Relaxed structures from a DFT study of a free-standing (001) film of 12 cation layers cut from polar orthorhombic (Pca21) Hf0.5Zr0.5O2; polar axis c, Hf and Zr in alternate planes, with 2 H2O taken up on each face and 1 × (H⁺ taken off on the positive face and H⁺ added on the negative face) per 26 Å² cell

They can include metastable forms, forms that only their symmetry keeps from distorting, and reference structures, such as a clean host or a free molecule. Many lattices were held, and may come from another functional. Learned potentials proposed many of the starting structures, and made any amorphous part.

A film (8 H, 12 Hf, 52 O and 12 Zr atoms), relaxed in r2SCAN+rVV10:
84
Lattice="5.0381 0 0 -0.0016 5.2489 0 0 0 46.5" pbc="T T F"
H 2.635 3.93 7.019
O 2.874 4.073 7.938
O 2.169 1.395 7.956
H 1.449 2.067 7.971
H 4.026 5.217 8.183
O 4.629 0.624 8.62
O 0.412 3.287 8.774
Zr 3.694 2.445 9.201
Hf 1.391 5.027 9.228
O 2.769 3.892 10.439
O 2.323 1.223 10.483
O 4.629 1.959 11.134
O 0.421 4.616 11.149
Zr 1.343 2.792 11.717
Hf 3.701 0.178 11.761
O 2.31 1.372 13.008
O 2.735 4.011 12.992
O 4.663 0.667 13.625
O 0.4 3.292 13.627
Zr 3.693 2.456 14.258
Hf 1.357 5.071 14.257
O 2.304 1.223 15.533
O 2.72 3.874 15.529
O 0.36 4.57 16.119
O 4.639 1.946 16.155
Hf 3.682 0.17 16.787
Zr 1.341 2.79 16.78
O 2.314 1.375 18.062
O 2.728 4.022 18.058
O 4.677 0.675 18.646
O 0.39 3.305 18.672
Zr 3.694 2.455 19.305
Hf 1.355 5.077 19.314
O 2.309 1.223 20.588
O 2.722 3.87 20.588
O 4.649 1.939 21.197
O 0.359 4.568 21.172
Hf 3.683 0.169 21.842
Zr 1.343 2.791 21.834
O 2.316 1.375 23.118
O 2.729 4.023 23.116
O 4.679 0.677 23.7
O 0.389 3.307 23.726
Zr 3.695 2.455 24.362
Hf 1.355 5.077 24.37
O 2.309 1.223 25.645
O 2.722 3.87 25.646
O 0.358 4.568 26.227
O 4.649 1.939 26.253
Hf 3.683 0.168 26.899
Zr 1.343 2.79 26.89
O 2.315 1.376 28.177
O 2.728 4.024 28.175
O 4.68 0.678 28.753
O 0.388 3.308 28.779
Zr 3.696 2.455 29.419
Hf 1.353 5.077 29.428
O 2.308 1.219 30.71
O 2.721 3.867 30.707
O 4.651 1.935 31.3
O 0.352 4.564 31.275
Zr 1.342 2.79 31.945
Hf 3.682 0.168 31.957
O 2.719 4.036 33.247
O 2.321 1.389 33.257
O 4.688 0.689 33.785
O 0.376 3.316 33.802
Zr 3.712 2.46 34.483
Hf 1.333 5.08 34.49
O 2.271 1.222 35.817
O 2.72 3.857 35.787
O 0.261 4.48 36.248
O 4.683 1.872 36.313
Hf 3.664 0.177 37.025
Zr 1.333 2.821 36.983
O 2.267 4.39 38.235
O 2.726 1.771 38.305
H 1.535 4.95 38.569
H 4.156 2.606 38.667
O 4.929 0.202 38.753
O 0.032 2.947 38.853
H 4.962 3.935 39.047
H 2.358 1.591 39.175
H 4.682 0.775 39.481

A film (8 H, 12 Hf, 52 O and 12 Zr atoms), relaxed in r2SCAN+rVV10:
84
Lattice="5.0381 0 0 -0.0016 5.2489 0 0 0 46.1" pbc="T T F"
H 2.63 3.934 7.005
O 2.163 1.399 7.943
O 2.868 4.077 7.924
H 1.444 2.071 7.959
H 4.02 5.221 8.171
O 4.622 0.627 8.61
O 0.408 3.291 8.76
Zr 3.689 2.449 9.187
Hf 1.386 5.031 9.215
O 2.764 3.897 10.425
O 2.316 1.228 10.468
O 4.622 1.964 11.121
O 0.415 4.621 11.136
Hf 3.695 0.182 11.745
Zr 1.337 2.796 11.702
O 2.303 1.376 12.992
O 2.729 4.014 12.976
O 4.655 0.67 13.609
O 0.393 3.294 13.612
Zr 3.686 2.46 14.241
Hf 1.349 5.074 14.239
O 2.295 1.227 15.514
O 2.713 3.878 15.51
O 4.629 1.95 16.139
O 0.352 4.574 16.102
Hf 3.673 0.172 16.768
Zr 1.333 2.793 16.76
O 2.303 1.376 18.041
O 2.718 4.023 18.037
O 4.665 0.675 18.628
O 0.381 3.306 18.653
Zr 3.685 2.456 19.284
Hf 1.345 5.078 19.293
O 2.298 1.225 20.565
O 2.712 3.872 20.564
O 4.636 1.941 21.176
O 0.35 4.57 21.151
Hf 3.672 0.169 21.818
Zr 1.333 2.791 21.809
O 2.304 1.375 23.091
O 2.717 4.022 23.089
O 4.666 0.676 23.675
O 0.379 3.305 23.7
Zr 3.684 2.455 24.335
Hf 1.343 5.077 24.342
O 2.297 1.223 25.614
O 2.71 3.871 25.615
O 4.635 1.939 26.225
O 0.347 4.568 26.199
Hf 3.67 0.167 26.868
Zr 1.332 2.789 26.858
O 2.302 1.374 28.141
O 2.716 4.021 28.14
O 4.665 0.675 28.724
O 0.376 3.304 28.748
Zr 3.683 2.453 29.385
Hf 1.34 5.075 29.392
O 2.294 1.221 30.666
O 2.708 3.868 30.668
O 0.342 4.565 31.245
O 4.634 1.937 31.275
Hf 3.666 0.165 31.917
Zr 1.331 2.788 31.909
O 2.302 1.376 33.198
O 2.709 4.024 33.198
O 4.664 0.674 33.764
O 0.372 3.31 33.789
Zr 3.692 2.452 34.437
Hf 1.329 5.075 34.449
O 2.284 1.232 35.721
O 2.732 3.888 35.73
O 4.674 1.887 36.284
O 0.338 4.533 36.299
Hf 3.649 0.175 36.927
Zr 1.34 2.794 36.976
O 2.374 1.347 38.2
O 2.815 3.96 38.23
H 4.43 3.202 38.692
O 0.333 2.984 38.827
O 4.731 0.47 38.889
H 0.107 1.388 38.992
H 0.337 5.008 39.042
H 2.643 1.61 39.082
H 2.534 4.267 39.095

A film (8 H, 12 Hf, 52 O and 12 Zr atoms), relaxed in r2SCAN+rVV10:
84
Lattice="5.0381 0 0 -0.0016 5.2489 0 0 0 46.4" pbc="T T F"
H 2.642 3.934 6.978
O 2.175 1.397 7.915
H 1.455 2.069 7.931
O 2.88 4.076 7.898
H 4.032 5.22 8.144
O 4.634 0.627 8.582
O 0.419 3.29 8.735
Zr 3.699 2.448 9.16
Hf 1.397 5.029 9.189
O 2.328 1.226 10.442
O 2.775 3.895 10.398
O 4.633 1.962 11.094
O 0.427 4.62 11.11
Hf 3.706 0.18 11.72
Zr 1.348 2.794 11.676
O 2.741 4.012 12.95
O 2.315 1.373 12.965
O 4.667 0.668 13.583
O 0.405 3.292 13.586
Zr 3.698 2.458 14.214
Hf 1.362 5.072 14.214
O 2.308 1.225 15.488
O 2.725 3.875 15.485
O 4.643 1.948 16.112
O 0.365 4.572 16.076
Hf 3.686 0.171 16.742
Zr 1.345 2.792 16.734
O 2.317 1.375 18.015
O 2.732 4.022 18.011
O 4.679 0.675 18.601
O 0.394 3.305 18.627
Zr 3.697 2.455 19.258
Hf 1.358 5.077 19.268
O 2.312 1.224 20.54
O 2.726 3.871 20.54
O 0.363 4.57 21.125
O 4.65 1.94 21.15
Hf 3.686 0.169 21.793
Zr 1.346 2.791 21.784
O 2.318 1.375 23.067
O 2.731 4.022 23.065
O 4.681 0.677 23.65
O 0.392 3.306 23.676
Zr 3.697 2.456 24.311
Hf 1.357 5.078 24.319
O 2.31 1.224 25.592
O 2.724 3.871 25.593
O 4.65 1.941 26.201
O 0.36 4.57 26.176
Hf 3.684 0.17 26.845
Zr 1.344 2.792 26.837
O 2.316 1.377 28.12
O 2.729 4.025 28.119
O 4.68 0.68 28.7
O 0.39 3.308 28.727
Zr 3.696 2.457 29.363
Hf 1.354 5.079 29.372
O 2.309 1.224 30.647
O 2.722 3.872 30.65
O 4.649 1.939 31.248
O 0.356 4.571 31.225
Hf 3.68 0.172 31.9
Zr 1.343 2.792 31.886
O 2.317 1.386 33.181
O 2.722 4.032 33.185
O 4.678 0.69 33.743
O 0.38 3.312 33.756
Zr 3.701 2.465 34.418
Hf 1.333 5.076 34.431
O 2.283 1.237 35.713
O 2.717 3.878 35.723
O 0.306 4.514 36.226
O 4.66 1.908 36.289
Zr 1.359 2.785 36.926
Hf 3.676 0.191 36.954
O 2.558 4.118 38.181
O 2.462 1.506 38.286
O 4.926 0.307 38.701
H 1.747 0.976 38.687
H 4.258 2.774 38.683
O 0.131 3.084 38.821
H 0.036 4.114 38.913
H 2.406 4.157 39.127
H 4.486 0.766 39.422
